Relaxed structures from a DFT study of interstitial H in amorphous InGaZnO4 (cooled at 3 K/ps)

They can include metastable forms and reference structures, such as a clean host or a free molecule. Learned potentials proposed many of the starting structures, and made any amorphous part.

A periodic cell (Ga24HIn24O96Zn24, charge +1), relaxed in r2SCAN:
169
Lattice="12.8569 0 0 0 12.8569 0 0 0 12.8569" pbc="T T T"
Ga 2.399 1.06 0.095
Ga 9.679 7.39 0.102
O 3.903 12.834 0.058
In 8.065 3.025 0.246
O 9.754 9.193 0.242
O 1.108 12.545 0.232
Zn 2.36 11.035 0.273
Zn 10.345 0.117 0.543
H 1.804 4.712 0.705
O 6.684 9.377 0.682
O 6.382 4.569 0.803
O 10.97 6.287 0.824
O 3.87 7.3 0.83
Zn 4.504 9.113 0.911
O 8.05 6.911 1.015
In 5.593 0.751 1.055
Ga 4.593 4.2 1.146
Zn 12.822 6.835 1.143
O 0.102 8.78 1.085
Zn 12.815 3.096 1.196
O 1.074 4.923 1.321
Zn 7.536 11.125 1.253
In 11.118 10.175 1.458
O 11.622 1.24 1.603
O 1.611 1.9 1.626
O 4.345 2.41 1.593
O 7.297 1.744 1.722
O 9.329 4.005 1.718
O 9.343 11.76 1.753
O 2.84 10.283 2.032
Ga 6.908 8.19 2.153
O 6.062 11.935 2.224
In 0.413 0.172 2.284
Zn 10.357 2.448 2.426
In 7.764 5.266 2.437
Ga 10.863 5.3 2.437
O 3.678 4.976 2.55
O 12.813 11.055 2.689
O 5.136 8.926 2.783
In 1.274 9.16 2.763
O 11.779 3.727 2.902
Ga 1.784 5.446 2.946
O 12.522 6.247 3.15
In 4.266 6.98 3.075
In 2.984 2.199 3.244
O 6.37 6.647 3.16
O 8.126 9.03 3.235
In 4.497 11.022 3.179
O 2.174 7.239 3.269
O 10.885 9.372 3.369
Ga 7.387 2.223 3.46
O 9.531 6.05 3.545
Zn 9.414 12.601 3.467
O 3.511 0.051 3.558
O 9.167 1.721 3.798
Zn 9.717 7.985 3.811
O 7.032 3.958 3.92
O 1.711 3.99 4.091
O 0.945 0.976 4.274
O 6.412 1.244 4.647
Zn 12.723 3.79 4.731
Ga 7.667 9.992 4.686
In 11.888 10.602 4.675
O 11.029 12.553 4.652
O 0.514 8.895 4.786
O 5.899 10.703 4.875
O 8.421 11.68 4.869
Zn 6.137 5.351 5.015
O 3.797 2.617 5.127
O 4.273 6.013 5.109
In 12.571 6.977 5.123
In 2.478 12.599 5.298
Ga 12.379 0.665 5.436
Zn 3.093 4.413 5.447
O 3.224 10.451 5.371
Zn 9.702 2.498 5.451
Zn 9.479 5.869 5.576
O 10.602 7.481 5.649
O 0.76 11.431 5.626
O 11.74 2.426 5.705
Ga 5.456 2.32 5.81
In 6.66 12.388 5.94
Ga 1.615 9.735 6.069
O 0.099 5.231 6.158
O 7.531 6.223 6.198
O 8.142 9.029 6.168
O 5.262 8.291 6.299
Ga 4.768 10.02 6.275
O 9.466 4.134 6.367
Zn 9.725 12.104 6.456
O 5.86 3.945 6.595
O 11.009 10.623 6.71
Ga 3.971 6.864 6.767
O 2.493 8.033 6.79
Zn 10.009 8.924 6.936
O 9.552 1.224 7.015
Ga 6.917 7.8 6.985
O 2.862 0.32 7.214
O 5.898 1.1 7.151
O 12.341 0.281 7.308
O 2.989 5.078 7.31
In 7.762 4.505 7.526
O 5.367 11.188 7.525
O 8.045 11.901 7.54
O 0.662 9.763 7.705
In 11.281 2.201 7.817
Zn 1.304 0.937 8.11
Zn 4.564 4.038 8.096
In 1.023 4.965 8.08
O 5.253 6.455 8.099
Ga 12.348 11.255 8.053
In 7.883 1.019 8.359
O 0.425 2.731 8.417
Ga 1.668 8.345 8.443
In 4.474 0.424 8.598
O 10.209 8.281 8.726
O 7.297 8.417 8.692
O 7.494 2.961 8.843
O 0.612 6.939 8.775
In 7 10.682 8.937
O 3.836 2.436 8.985
O 8.657 5.677 8.978
O 2.903 9.432 9.244
O 1.007 12.187 9.262
Ga 8.73 7.436 9.394
Zn 11.714 7.385 9.527
O 10.567 2.939 9.648
O 6.339 12.812 9.626
O 11.467 11.147 9.663
Ga 5.137 6.394 9.919
Ga 2.29 11.032 9.867
O 5.134 4.537 10.079
O 8.85 0.524 10.201
O 1.458 4.532 10.184
O 3.725 12.118 10.21
Zn 9.8 4.7 10.262
O 11.532 5.595 10.292
Zn 6.762 3.506 10.505
O 5.701 10.051 10.518
O 8.384 10.333 10.548
In 0.268 2.664 10.586
O 3.523 7.063 10.61
In 3.342 3.513 10.71
Zn 4.112 8.922 10.685
Ga 10.2 1.573 10.846
O 11.952 1.017 10.911
In 10.344 9.955 10.988
Ga 7.269 0.454 11.163
O 6.171 7.117 11.236
O 11.728 8.432 11.152
In 12.726 11.997 11.217
O 8.839 7.461 11.265
O 2.11 1.996 11.43
Ga 0.135 5.383 11.355
O 1.332 10.42 11.408
O 8.262 4.414 11.519
In 7.225 8.947 11.588
Ga 4.907 11.549 11.558
O 6.567 2.036 11.832
Zn 0.519 8.744 11.976
O 12.554 3.791 12.243
O 1.132 6.747 12.196
Zn 7.185 5.889 12.291
Ga 3.048 6.483 12.308
O 3.898 10.125 12.284
O 6.533 12.151 12.397
O 9.55 1.648 12.549
O 3.441 4.641 12.534
O 11.205 11.409 12.537

A periodic cell (Ga24HIn24O96Zn24, charge +1), relaxed in HSE06:
169
Lattice="12.8569 0 0 0 12.8569 0 0 0 12.8569" pbc="T T T"
O 3.906 12.855 0.049
Ga 2.397 1.066 0.101
Ga 9.668 7.389 0.092
In 8.072 3.019 0.248
O 9.793 9.185 0.239
O 1.107 12.561 0.239
Zn 2.365 11.052 0.283
Zn 10.351 0.125 0.555
H 1.796 4.71 0.7
O 6.693 9.376 0.664
O 6.377 4.566 0.798
O 10.957 6.285 0.807
O 3.864 7.312 0.84
Zn 4.508 9.118 0.903
In 5.597 0.763 1.036
O 8.043 6.914 0.998
Ga 4.595 4.19 1.145
O 0.104 8.784 1.097
Zn 12.823 3.105 1.218
Zn 12.808 6.837 1.165
Zn 7.526 11.137 1.247
O 1.086 4.92 1.334
In 11.121 10.182 1.464
O 11.621 1.245 1.628
O 1.622 1.886 1.648
O 4.344 2.406 1.605
O 7.283 1.756 1.726
O 9.31 4.013 1.716
O 9.338 11.771 1.755
O 2.837 10.291 2.047
Ga 6.911 8.196 2.137
O 6.037 11.944 2.2
In 0.405 0.173 2.283
Zn 10.352 2.47 2.436
In 7.745 5.271 2.422
Ga 10.841 5.32 2.43
O 3.717 4.994 2.549
O 12.816 11.061 2.683
O 5.136 8.941 2.776
In 1.282 9.155 2.759
O 11.765 3.753 2.901
Ga 1.86 5.419 2.926
O 12.459 6.281 3.135
O 6.366 6.664 3.133
In 4.275 7.001 3.071
O 2.173 7.222 3.246
O 8.118 9.047 3.214
In 4.501 11.027 3.178
In 3.003 2.15 3.253
O 10.867 9.417 3.379
Ga 7.385 2.229 3.464
O 9.499 6.068 3.52
Zn 9.415 12.612 3.475
O 3.524 0.031 3.61
O 9.165 1.734 3.8
Zn 9.717 8.004 3.801
O 7.017 3.967 3.894
O 1.718 3.984 4.076
O 0.948 0.939 4.281
O 6.444 1.251 4.676
Zn 12.722 3.809 4.725
Ga 7.672 10.02 4.655
In 11.907 10.613 4.67
O 11.035 12.551 4.658
O 0.526 8.877 4.77
O 5.9 10.698 4.872
O 8.406 11.701 4.874
Zn 6.131 5.335 5.022
O 3.824 2.621 5.1
O 4.275 6.026 5.106
In 12.56 6.97 5.094
In 2.473 12.569 5.326
Ga 12.373 0.676 5.433
Zn 3.102 4.402 5.43
O 3.23 10.435 5.402
Zn 9.71 2.482 5.472
Zn 9.457 5.866 5.543
O 10.604 7.469 5.621
O 0.775 11.397 5.625
O 11.751 2.43 5.722
Ga 5.462 2.314 5.822
In 6.648 12.378 5.96
O 8.176 9.043 6.115
Ga 1.617 9.706 6.068
O 0.086 5.246 6.15
O 7.521 6.227 6.202
O 9.427 4.137 6.335
Ga 4.781 10 6.276
O 5.271 8.273 6.364
Zn 9.721 12.093 6.46
O 5.872 3.937 6.594
O 11.02 10.623 6.703
Ga 3.963 6.847 6.774
O 2.503 8.032 6.807
Ga 6.977 7.84 6.929
Zn 10.046 8.909 6.916
O 9.57 1.218 7.038
O 2.873 0.342 7.216
O 5.887 1.085 7.155
O 12.355 0.268 7.296
O 2.944 5.056 7.274
In 7.766 4.501 7.525
O 5.4 11.162 7.512
O 8.041 11.91 7.548
O 0.654 9.746 7.699
In 11.301 2.166 7.834
Zn 1.3 0.92 8.111
Zn 4.571 4.116 8.107
In 1.015 4.964 8.069
O 5.151 6.331 8.139
Ga 12.348 11.239 8.056
In 7.889 1.018 8.364
O 0.418 2.719 8.438
Ga 1.656 8.339 8.445
In 4.469 0.477 8.618
O 10.2 8.224 8.685
O 7.298 8.408 8.654
O 7.48 2.952 8.829
O 0.614 6.924 8.771
In 6.995 10.685 8.937
O 3.862 2.48 8.994
O 8.632 5.664 8.988
O 2.868 9.424 9.274
O 1.003 12.171 9.263
Ga 8.718 7.427 9.382
Zn 11.708 7.37 9.523
O 10.554 2.921 9.634
O 6.333 12.822 9.623
O 11.459 11.155 9.663
Ga 2.287 11.036 9.885
Ga 5.117 6.374 9.958
O 8.844 0.531 10.205
O 1.452 4.529 10.174
O 5.136 4.532 10.171
O 3.733 12.117 10.192
Zn 9.798 4.691 10.257
O 11.527 5.595 10.32
Zn 6.772 3.493 10.505
O 5.706 10.051 10.514
O 8.39 10.309 10.528
In 0.284 2.656 10.598
In 3.334 3.53 10.716
O 3.53 7.07 10.657
Zn 4.107 8.931 10.688
Ga 10.204 1.57 10.845
O 11.958 1.017 10.901
In 10.344 9.965 10.997
O 11.75 8.477 11.102
Ga 7.264 0.457 11.156
O 6.194 7.122 11.216
In 12.716 11.995 11.214
O 8.849 7.486 11.251
O 2.124 2.008 11.438
Ga 0.139 5.374 11.357
O 1.328 10.443 11.429
O 8.264 4.402 11.528
Ga 4.909 11.554 11.547
In 7.225 8.945 11.575
O 6.581 2.028 11.844
Zn 0.506 8.751 11.991
O 12.585 3.781 12.246
O 1.12 6.739 12.211
Zn 7.18 5.879 12.286
Ga 3.032 6.482 12.337
O 3.903 10.143 12.283
O 6.527 12.155 12.383
O 9.56 1.653 12.546
O 11.208 11.413 12.542
O 3.42 4.642 12.557

A periodic cell (Ga24HIn24O96Zn24, charge +1), relaxed in r2SCAN:
169
Lattice="12.8569 0 0 0 12.8569 0 0 0 12.8569" pbc="T T T"
O 3.873 12.661 0.065
Ga 2.55 1.165 0.235
Ga 9.576 7.395 0.22
In 8.068 2.961 0.256
O 9.78 9.182 0.279
Zn 2.415 11.127 0.324
O 1.149 12.668 0.321
Zn 10.229 0.014 0.553
O 6.651 9.282 0.691
O 6.432 4.462 0.767
O 10.929 6.329 0.893
Zn 12.805 6.852 0.947
O 3.897 7.141 0.863
Ga 4.639 4.057 1.006
O 7.976 6.851 1.032
Zn 4.378 9.02 0.97
In 5.584 0.586 1.075
O 0.075 8.767 1.085
O 4.167 2.212 1.195
Zn 0.338 3.542 1.193
O 1.091 5.331 1.323
Zn 7.534 10.954 1.333
In 11.116 10.186 1.525
O 7.213 1.714 1.723
O 1.54 2.042 1.685
O 9.34 3.974 1.73
O 9.281 11.638 1.769
O 11.29 0.77 2.027
O 2.823 10.213 2.017
Ga 6.784 8.127 2.21
O 6.042 11.795 2.231
In 0.399 0.222 2.312
Zn 10.449 2.441 2.348
In 7.746 5.199 2.446
Ga 10.843 5.298 2.477
O 3.904 4.561 2.597
O 12.837 11.032 2.741
O 11.857 3.742 2.805
O 5.048 8.805 2.809
In 1.234 9.15 2.795
In 4.178 6.73 3.005
In 3.049 2.514 3.12
Ga 1.286 5.659 3.084
O 6.308 6.537 3.158
O 8.064 8.964 3.232
In 4.44 10.96 3.202
O 2.161 7.262 3.333
O 3.481 0.06 3.427
O 12.359 6.258 3.447
O 10.836 9.395 3.436
Zn 9.577 12.639 3.41
Ga 7.424 2.175 3.462
O 9.483 6.042 3.552
O 9.194 1.737 3.8
Zn 9.696 7.973 3.824
O 7.056 3.904 3.95
O 1.652 4.142 4.099
O 0.891 1.006 4.297
O 6.357 1.207 4.584
Ga 7.672 10.004 4.654
In 11.899 10.596 4.727
Zn 12.706 3.758 4.76
O 8.437 11.687 4.806
O 11.001 12.52 4.799
O 0.488 8.887 4.863
O 5.899 10.709 4.862
Zn 6.133 5.333 4.982
O 3.748 2.601 5.095
O 4.263 5.986 5.096
In 2.491 12.686 5.198
O 3.229 10.465 5.343
Zn 3.084 4.429 5.42
In 12.49 7.029 5.39
Ga 12.385 0.643 5.487
Zn 9.706 2.492 5.463
Zn 9.429 5.863 5.571
O 0.787 11.465 5.643
O 11.744 2.42 5.745
O 10.503 7.5 5.723
Ga 5.432 2.294 5.755
In 6.701 12.39 5.895
Ga 1.626 9.782 6.081
O 7.498 6.216 6.194
O 8.077 9.052 6.169
Ga 4.774 10.033 6.249
O 0.043 5.199 6.255
O 5.251 8.302 6.261
O 9.459 4.136 6.365
Zn 9.737 12.102 6.432
O 5.849 3.908 6.566
Ga 3.995 6.876 6.736
O 2.507 8.027 6.794
O 11.019 10.605 6.773
Zn 9.899 8.987 6.948
Ga 6.874 7.785 7.002
O 5.92 1.094 7.114
O 9.581 1.237 7.055
O 2.881 0.282 7.155
O 3.031 5.056 7.307
O 12.349 0.269 7.363
In 7.741 4.498 7.501
O 5.369 11.177 7.528
O 8.067 11.885 7.518
O 0.662 9.735 7.726
In 11.309 2.181 7.86
Zn 4.556 3.932 8.041
In 1.085 4.882 8.048
Zn 1.346 0.887 8.095
O 5.295 6.526 8.069
Ga 12.347 11.244 8.106
In 7.907 0.999 8.359
O 0.465 2.688 8.445
Ga 1.7 8.318 8.439
In 4.502 0.32 8.533
O 0.615 6.895 8.741
O 10.187 8.301 8.72
O 7.332 8.424 8.687
O 7.59 2.96 8.836
O 3.825 2.343 8.942
O 8.683 5.686 8.946
In 7.017 10.656 8.928
Zn 11.825 7.629 9.323
O 2.863 9.388 9.329
O 1.027 12.174 9.286
Ga 8.731 7.433 9.422
O 6.388 12.782 9.579
O 10.659 3.003 9.71
O 11.511 11.102 9.737
O 5.186 4.476 9.943
Ga 5.159 6.34 9.883
Ga 2.299 11.022 9.913
O 1.49 4.509 10.134
O 8.877 0.572 10.245
Zn 9.703 4.635 10.216
O 3.771 12.068 10.191
Zn 6.789 3.458 10.482
O 5.7 9.998 10.502
In 0.372 2.601 10.628
O 11.439 5.805 10.57
O 3.578 6.98 10.635
O 8.387 10.311 10.572
In 3.431 3.427 10.669
Zn 4.12 8.837 10.709
O 11.971 1.02 10.9
Ga 10.231 1.614 10.895
Ga 7.258 0.399 11.146
H 11.171 6.571 11.123
O 11.771 8.404 11.101
In 10.344 9.937 11.055
O 6.262 7.043 11.157
Ga 0.3 5.384 11.322
O 8.91 7.463 11.291
In 12.748 12.026 11.285
O 2.193 1.975 11.484
O 8.27 4.368 11.525
O 1.354 10.495 11.489
In 7.206 8.915 11.592
Ga 4.89 11.455 11.58
O 6.603 2.001 11.793
O 1.194 6.84 12.019
Zn 0.54 8.816 11.972
O 12.646 3.846 12.204
Zn 7.164 5.824 12.299
Ga 3.031 6.37 12.337
O 3.887 10.012 12.291
O 3.604 4.593 12.399
O 6.519 12.102 12.377
O 9.674 1.684 12.632
O 11.219 11.38 12.563

A periodic cell (Ga24HIn24O96Zn24, charge +1), relaxed in HSE06:
169
Lattice="12.8569 0 0 0 12.8569 0 0 0 12.8569" pbc="T T T"
O 3.874 12.685 0.067
Ga 2.549 1.177 0.25
In 8.066 2.96 0.249
Ga 9.579 7.404 0.217
O 9.81 9.182 0.285
Zn 2.425 11.149 0.337
O 1.156 12.687 0.347
Zn 10.247 0.023 0.569
O 6.677 9.279 0.678
O 6.438 4.468 0.755
O 10.925 6.33 0.887
Zn 12.8 6.854 0.94
O 3.896 7.145 0.86
Ga 4.652 4.064 0.992
O 7.984 6.855 1.025
Zn 4.359 9.023 0.966
In 5.579 0.583 1.086
O 0.082 8.765 1.098
O 4.176 2.223 1.217
Zn 0.332 3.547 1.195
O 1.079 5.333 1.331
Zn 7.543 10.954 1.339
In 11.126 10.193 1.532
O 7.196 1.726 1.718
O 1.552 2.055 1.705
O 9.324 3.975 1.724
O 9.294 11.643 1.777
O 11.314 0.796 2.019
O 2.828 10.201 2.017
Ga 6.786 8.136 2.199
O 6.037 11.788 2.216
In 0.401 0.223 2.321
Zn 10.444 2.449 2.366
In 7.739 5.207 2.428
Ga 10.831 5.303 2.466
O 3.904 4.589 2.57
O 12.843 11.031 2.741
O 11.843 3.757 2.809
O 5.055 8.814 2.798
In 1.238 9.155 2.794
In 4.18 6.744 2.996
In 3.048 2.599 3.1
Ga 1.28 5.677 3.082
O 6.302 6.544 3.13
O 8.051 8.974 3.237
In 4.452 10.949 3.204
O 2.167 7.271 3.311
O 10.837 9.414 3.438
Zn 9.56 12.634 3.428
Ga 7.426 2.189 3.454
O 9.474 6.054 3.527
O 12.356 6.257 3.453
O 3.506 12.842 3.475
O 9.19 1.742 3.802
Zn 9.692 7.99 3.817
O 7.045 3.916 3.919
O 1.649 4.166 4.1
O 0.887 0.965 4.303
O 6.391 1.218 4.598
Ga 7.66 10.005 4.663
In 11.91 10.595 4.726
Zn 12.697 3.78 4.77
O 8.422 11.684 4.821
O 11.001 12.508 4.8
O 0.489 8.867 4.859
O 5.894 10.712 4.875
O 3.771 2.625 5.046
Zn 6.129 5.331 4.976
O 4.264 6.002 5.092
In 2.481 12.647 5.205
Zn 3.092 4.439 5.421
In 12.472 7.026 5.38
O 3.22 10.441 5.386
Ga 12.376 0.639 5.485
Zn 9.714 2.473 5.484
Zn 9.399 5.867 5.542
Ga 5.432 2.291 5.744
O 10.498 7.491 5.703
O 0.785 11.433 5.65
O 11.754 2.416 5.762
In 6.693 12.391 5.9
Ga 1.618 9.753 6.089
O 7.482 6.217 6.198
O 8.082 9.044 6.159
O 9.422 4.139 6.327
O 0.045 5.219 6.266
O 5.253 8.308 6.283
Ga 4.774 10.035 6.264
Zn 9.731 12.087 6.438
O 5.848 3.899 6.56
Ga 4 6.879 6.738
O 2.507 8.014 6.817
O 11.019 10.596 6.77
Zn 9.908 8.968 6.944
Ga 6.879 7.792 6.999
O 2.886 0.302 7.142
O 5.903 1.083 7.101
O 9.594 1.228 7.074
O 3.023 5.038 7.304
O 12.355 0.252 7.357
In 7.741 4.497 7.488
O 5.378 11.172 7.538
O 8.053 11.893 7.522
O 0.65 9.714 7.728
In 11.329 2.143 7.875
Zn 4.561 3.931 8.046
In 1.09 4.889 8.048
Zn 1.346 0.868 8.095
O 5.275 6.521 8.077
Ga 12.343 11.224 8.105
In 7.908 0.998 8.358
Ga 1.693 8.311 8.448
In 4.501 0.325 8.527
O 0.46 2.674 8.467
O 10.188 8.247 8.697
O 7.339 8.428 8.677
O 7.571 2.954 8.805
O 0.621 6.884 8.76
O 8.66 5.677 8.948
In 7.018 10.664 8.935
O 3.842 2.339 8.96
Zn 11.819 7.607 9.348
O 1.022 12.161 9.29
Ga 8.724 7.426 9.421
O 2.829 9.387 9.356
O 6.386 12.793 9.571
O 10.64 2.975 9.692
O 11.506 11.098 9.739
O 5.179 4.477 9.95
Ga 5.158 6.336 9.887
Ga 2.295 11.027 9.936
O 1.496 4.5 10.122
O 8.865 0.576 10.241
Zn 9.7 4.619 10.195
O 3.775 12.065 10.182
Zn 6.8 3.464 10.464
O 5.711 10.006 10.504
In 0.385 2.589 10.637
O 11.448 5.793 10.575
O 8.398 10.284 10.563
In 3.432 3.427 10.667
O 3.599 6.991 10.654
Zn 4.121 8.855 10.704
O 11.974 1.021 10.907
Ga 10.228 1.603 10.892
Ga 7.244 0.421 11.137
H 11.159 6.528 11.146
O 6.285 7.041 11.134
O 11.772 8.42 11.102
In 10.347 9.942 11.071
Ga 0.317 5.377 11.309
O 8.917 7.468 11.29
In 12.733 12.023 11.277
O 2.199 1.991 11.501
O 8.278 4.359 11.52
O 1.346 10.518 11.51
In 7.204 8.911 11.581
Ga 4.893 11.467 11.576
O 6.611 2.021 11.782
O 1.197 6.83 12.02
Zn 0.533 8.826 11.985
O 12.667 3.842 12.192
Zn 7.189 5.827 12.286
Ga 3.036 6.37 12.338
O 3.894 10.033 12.287
O 3.61 4.594 12.391
O 6.505 12.13 12.365
O 9.658 1.674 12.62
O 11.226 11.381 12.567

A periodic cell (Ga24HIn24O96Zn24, charge +1), relaxed in r2SCAN:
169
Lattice="12.8569 0 0 0 12.8569 0 0 0 12.8569" pbc="T T T"
Ga 9.582 7.398 0.097
O 3.865 12.676 0.07
Ga 2.541 1.178 0.236
In 8.068 2.966 0.247
H 11.027 5.36 0.157
O 9.832 9.143 0.288
Zn 2.416 11.143 0.343
O 1.15 12.68 0.353
Zn 10.225 0.002 0.553
O 10.982 6.147 0.743
O 6.673 9.268 0.692
O 6.464 4.468 0.751
Zn 0.111 6.846 0.93
O 3.838 7.148 0.873
Ga 4.668 4.061 1.001
O 8.061 6.819 0.999
Zn 4.342 9.015 0.984
In 5.577 0.589 1.095
O 0.065 8.73 1.108
O 4.178 2.223 1.196
Zn 0.384 3.546 1.167
Zn 7.525 10.957 1.332
O 1.149 5.314 1.367
In 11.121 10.194 1.523
O 7.207 1.734 1.727
O 1.549 2.059 1.694
O 9.412 4 1.726
O 9.276 11.626 1.771
O 11.29 0.752 2.03
O 2.811 10.216 2.033
Ga 6.776 8.146 2.215
O 6.033 11.79 2.238
In 0.405 0.23 2.333
Zn 10.468 2.425 2.341
In 7.771 5.211 2.422
O 3.948 4.559 2.603
Ga 10.879 5.239 2.62
O 12.829 11.03 2.732
O 11.901 3.704 2.849
O 5.037 8.809 2.811
In 1.221 9.158 2.815
In 4.17 6.728 3.006
In 3.071 2.534 3.116
Ga 1.284 5.656 3.13
O 6.313 6.542 3.108
O 8.055 8.966 3.247
In 4.428 10.964 3.218
O 3.485 0.082 3.418
O 12.342 6.284 3.424
O 2.148 7.265 3.365
O 10.841 9.387 3.43
Zn 9.578 12.64 3.408
Ga 7.431 2.192 3.467
O 9.497 6.062 3.547
O 9.2 1.744 3.791
O 7.084 3.931 3.933
Zn 9.681 7.996 3.854
O 1.677 4.141 4.117
O 0.893 1.053 4.301
O 6.363 1.227 4.588
Ga 7.668 10.006 4.672
In 11.883 10.594 4.726
Zn 12.768 3.683 4.807
O 8.436 11.69 4.806
O 11.002 12.522 4.797
O 0.48 8.902 4.885
O 5.898 10.714 4.872
Zn 6.127 5.331 4.972
O 3.733 2.584 5.109
O 4.261 5.991 5.099
In 2.511 12.748 5.203
O 3.235 10.506 5.331
In 12.497 7.034 5.414
Ga 12.414 0.599 5.502
Zn 9.725 2.476 5.466
Zn 3.091 4.424 5.459
Zn 9.419 5.88 5.595
O 0.784 11.515 5.574
O 10.506 7.502 5.731
Ga 5.422 2.291 5.768
O 11.753 2.386 5.769
In 6.7 12.398 5.893
Ga 1.629 9.841 6.071
O 0.063 5.194 6.234
O 7.486 6.217 6.186
O 5.245 8.308 6.239
O 8.089 9.039 6.172
O 9.445 4.134 6.337
Ga 4.763 10.039 6.256
Zn 9.73 12.099 6.429
O 5.829 3.914 6.558
Ga 3.973 6.896 6.739
O 2.513 8.088 6.8
O 11.017 10.609 6.774
O 9.575 1.221 7.048
Ga 6.855 7.783 7
Zn 9.912 8.985 6.979
O 5.904 1.082 7.112
O 2.859 0.275 7.178
O 3.01 5.077 7.324
O 12.368 0.26 7.38
In 7.735 4.485 7.489
O 5.353 11.174 7.54
O 8.056 11.875 7.518
O 0.698 9.842 7.718
In 11.312 2.153 7.872
Zn 4.54 3.939 8.049
In 1.046 4.929 8.086
O 5.282 6.548 8.066
Ga 12.332 11.274 8.118
Zn 1.364 0.934 8.159
In 7.917 0.985 8.37
Ga 1.652 8.369 8.43
In 4.497 0.319 8.539
O 0.446 2.706 8.487
O 0.58 6.948 8.689
O 7.308 8.429 8.684
O 7.544 2.939 8.805
O 10.187 8.322 8.755
O 3.804 2.34 8.943
O 8.648 5.674 8.941
In 7.004 10.659 8.933
Ga 8.72 7.428 9.382
O 2.819 9.404 9.363
O 1.028 12.236 9.354
Zn 11.71 7.426 9.497
O 6.381 12.781 9.582
O 10.596 2.924 9.687
O 11.484 11.196 9.737
O 5.189 4.474 9.936
Ga 5.145 6.339 9.88
Ga 2.286 11.05 9.935
O 1.522 4.524 10.158
Zn 9.812 4.684 10.18
O 3.77 12.082 10.206
O 8.867 0.531 10.261
O 11.534 5.629 10.253
Zn 6.827 3.486 10.468
O 5.677 10.001 10.502
O 3.566 6.982 10.629
O 8.372 10.314 10.587
In 0.301 2.692 10.673
In 3.415 3.43 10.669
Zn 4.089 8.843 10.716
Ga 10.208 1.585 10.911
O 11.971 1.076 11.042
In 10.349 9.956 11.004
O 11.776 8.461 11.125
Ga 7.242 0.404 11.152
Ga 0.225 5.468 11.198
O 6.225 7.033 11.181
O 8.853 7.462 11.25
In 12.748 12.065 11.31
O 2.133 2.033 11.524
O 8.341 4.366 11.509
O 1.354 10.528 11.522
In 7.172 8.908 11.573
Ga 4.882 11.46 11.59
O 6.611 2.022 11.777
O 1.185 6.843 12.009
Zn 0.538 8.848 11.971
O 12.552 3.984 12.249
Zn 7.209 5.817 12.256
Ga 3.026 6.357 12.321
O 3.888 10.019 12.308
O 3.635 4.597 12.399
O 6.506 12.112 12.39
O 11.21 11.376 12.561
O 9.646 1.669 12.651
